Relaxed surfaces of Tm2Te3 (Fddd)

Miller indices refer to the conventional cell with roughly a = 12.1 Å, b = 8.6 Å, c = 25.6 Å. A slab's termination, or an adsorbate's site, needn't be the most stable one. Unless it was free, the lattice is the bulk crystal's, which may come from another functional.

A (001) slab (12 Te and 8 Tm atoms), relaxed in r2SCAN:
20
Lattice="7.453 0 0 -2.4576 7.0361 0 0 0 26.0168" pbc="T T F"
Te 4.225 3.627 7.561
Te -0.458 6.927 7.561
Tm 1.883 5.277 8.061
Tm 3.112 1.759 9.66
Tm -1.843 5.277 9.674
Te 5.644 0.055 9.9
Te 0.581 3.463 9.9
Te 1.882 0.003 11.864
Te 4.342 3.515 11.864
Tm 1.883 5.277 12.06
Tm 3.112 1.759 13.957
Te 0.653 3.521 14.153
Te 3.114 7.034 14.153
Te 4.415 3.573 16.117
Te -0.648 6.981 16.117
Tm -0.614 1.759 16.343
Tm 1.883 5.277 16.357
Tm 3.112 1.759 17.955
Te 5.454 0.109 18.456
Te 0.771 3.409 18.456

A (100) slab (24 Te and 16 Tm atoms), relaxed in r2SCAN:
40
Lattice="8.6291 0 0 -4.3145 12.8864 0 0 0 24.4318" pbc="T T F"
Te 5.521 7.605 7.229
Te -3.364 11.724 7.229
Te 5.488 3.188 7.569
Te 0.984 3.255 7.569
Te 0.988 7.62 7.642
Te 1.169 11.71 7.642
Tm 7.617 1.08 7.819
Tm -1.145 5.363 7.819
Tm 3.36 9.565 7.889
Tm -1.202 9.765 7.889
Tm 1.103 3.216 10.53
Tm 5.369 3.227 10.53
Te 3.249 1.075 10.685
Te 7.543 1.077 10.749
Te -1.071 5.366 10.749
Te 3.223 5.368 10.685
Tm 1.076 7.522 10.705
Tm 1.081 11.808 10.705
Te -1.082 9.672 10.801
Te 3.24 9.658 10.801
Te 1.075 3.229 13.631
Te 5.397 3.215 13.631
Tm 3.233 1.078 13.727
Tm 3.238 5.365 13.727
Te 1.092 7.518 13.746
Te 5.386 7.521 13.683
Te -3.228 11.809 13.683
Te 1.065 11.811 13.746
Tm -1.054 9.659 13.901
Tm 3.212 9.671 13.901
Tm 5.517 3.122 16.543
Tm 0.955 3.322 16.543
Tm 5.459 7.523 16.613
Tm -3.302 11.807 16.613
Te 3.146 1.176 16.79
Te 3.326 5.267 16.79
Te 3.33 9.631 16.862
Te -1.173 9.698 16.862
Te 7.678 1.162 17.203
Te -1.206 5.281 17.203

A (013) slab (48 Te and 32 Tm atoms), relaxed in r2SCAN:
80
Lattice="12.1542 0 0 0 18.2646 0 0 0 24.4957" pbc="T T F"
Te 10.749 4.577 7.214
Te 7.482 13.71 7.214
Te 1.483 1.608 7.309
Te 4.594 10.74 7.309
Te 7.55 1.428 7.605
Te 10.681 10.561 7.605
Te 4.474 4.48 7.659
Te 1.459 7.618 7.655
Te 7.633 7.785 7.65
Te 1.604 13.612 7.659
Te 4.618 16.75 7.655
Te 10.598 16.917 7.65
Tm 4.415 1.553 7.868
Tm 10.691 1.636 7.872
Tm 1.501 4.514 7.851
Tm 10.566 7.501 7.896
Tm 1.662 10.685 7.868
Tm 7.54 10.768 7.872
Tm 4.576 13.646 7.851
Tm 7.665 16.633 7.896
Tm 7.554 7.604 10.63
Tm 10.677 16.736 10.63
Tm 7.585 1.549 10.654
Tm 4.563 4.616 10.656
Tm 1.534 7.624 10.697
Te 4.536 7.639 10.747
Tm 10.647 10.681 10.654
Tm 1.514 13.748 10.656
Te 1.542 16.771 10.747
Tm 4.543 16.757 10.697
Te 4.547 1.521 10.786
Te 10.621 1.539 10.786
Te 1.5 4.601 10.784
Te 7.584 4.571 10.778
Te 10.631 7.623 10.817
Te 1.53 10.653 10.786
Te 7.61 10.671 10.786
Te 4.577 13.733 10.784
Te 10.648 13.703 10.778
Te 7.6 16.756 10.817
Te 1.53 1.537 13.709
Te 7.61 1.519 13.71
Te 4.536 4.551 13.748
Te 10.631 4.567 13.678
Te 1.5 7.589 13.712
Te 7.584 7.619 13.718
Te 4.547 10.669 13.709
Te 10.621 10.651 13.71
Te 1.542 13.683 13.748
Te 7.6 13.699 13.678
Te 4.577 16.721 13.712
Te 10.648 16.752 13.718
Tm 10.647 1.508 13.842
Tm 1.534 4.566 13.799
Tm 4.563 7.574 13.84
Tm 7.585 10.641 13.842
Tm 4.543 13.698 13.799
Tm 1.514 16.707 13.84
Tm 7.554 4.586 13.866
Tm 10.677 13.718 13.866
Tm 7.54 1.422 16.624
Tm 1.662 1.504 16.628
Tm 10.566 4.689 16.599
Tm 1.501 7.676 16.645
Tm 4.415 10.637 16.628
Tm 10.691 10.554 16.624
Tm 7.665 13.821 16.599
Tm 4.576 16.808 16.645
Te 7.633 4.405 16.846
Te 1.459 4.572 16.841
Te 4.474 7.71 16.837
Te 10.598 13.537 16.846
Te 4.618 13.705 16.841
Te 1.604 16.842 16.837
Te 10.681 1.629 16.891
Te 7.55 10.762 16.891
Te 4.594 1.45 17.187
Te 1.483 10.582 17.187
Te 10.749 7.613 17.282
Te 7.482 16.745 17.282

A (012) slab (36 Te and 24 Tm atoms), relaxed in r2SCAN:
60
Lattice="12.1542 0 0 6.0771 15.5087 0 0 0 25.5205" pbc="T T F"
Te 13.382 9.31 7.027
Te 7.811 9.629 7.595
Tm 10.72 9.217 7.991
Te 10.582 6.377 8.236
Te 4.586 6.699 8.255
Tm 13.607 6.801 8.428
Tm 7.658 6.821 8.522
Te 4.712 0.816 8.884
Te 1.565 3.846 8.909
Te 7.519 3.826 8.969
Tm 4.486 3.799 9.191
Te 10.557 0.838 9.516
Tm 7.598 0.854 9.638
Te 13.645 13.417 9.669
Te 7.583 13.487 9.996
Tm 10.702 13.674 10.132
Tm 16.585 13.503 10.244
Tm 7.615 10.521 10.49
Te 4.582 10.48 10.639
Te 10.675 10.652 10.577
Tm 4.548 7.486 11.217
Te 13.676 7.46 11.313
Te 7.579 7.479 11.367
Tm 13.62 4.465 11.824
Tm 7.588 4.505 11.944
Te 4.542 4.512 12.03
Te 10.593 4.479 11.989
Te 1.527 1.487 12.404
Tm 10.637 1.5 12.446
Te 7.558 1.487 12.513
Te 10.673 14.022 13.007
Tm 7.595 14.009 13.075
Te 16.705 14.022 13.117
Te 7.639 11.03 13.532
Te 13.69 10.997 13.491
Tm 10.644 11.004 13.576
Tm 4.611 11.044 13.697
Te 4.556 8.048 14.208
Te 10.653 8.03 14.154
Tm 13.684 8.023 14.303
Te 7.556 4.857 14.943
Te 13.649 5.029 14.882
Tm 10.616 4.988 15.031
Tm 1.646 2.006 15.276
Tm 7.529 1.835 15.389
Te 10.648 2.022 15.524
Te 4.587 2.092 15.852
Tm 10.633 14.655 15.883
Te 7.674 14.67 16.005
Tm 13.746 11.71 16.33
Te 10.712 11.683 16.552
Te 16.666 11.663 16.612
Te 13.519 14.692 16.637
Tm 10.573 8.687 16.998
Tm 4.624 8.708 17.092
Te 13.646 8.809 17.265
Te 7.65 9.131 17.285
Tm 7.511 6.292 17.529
Te 10.421 5.88 17.925
Te 4.849 6.199 18.494
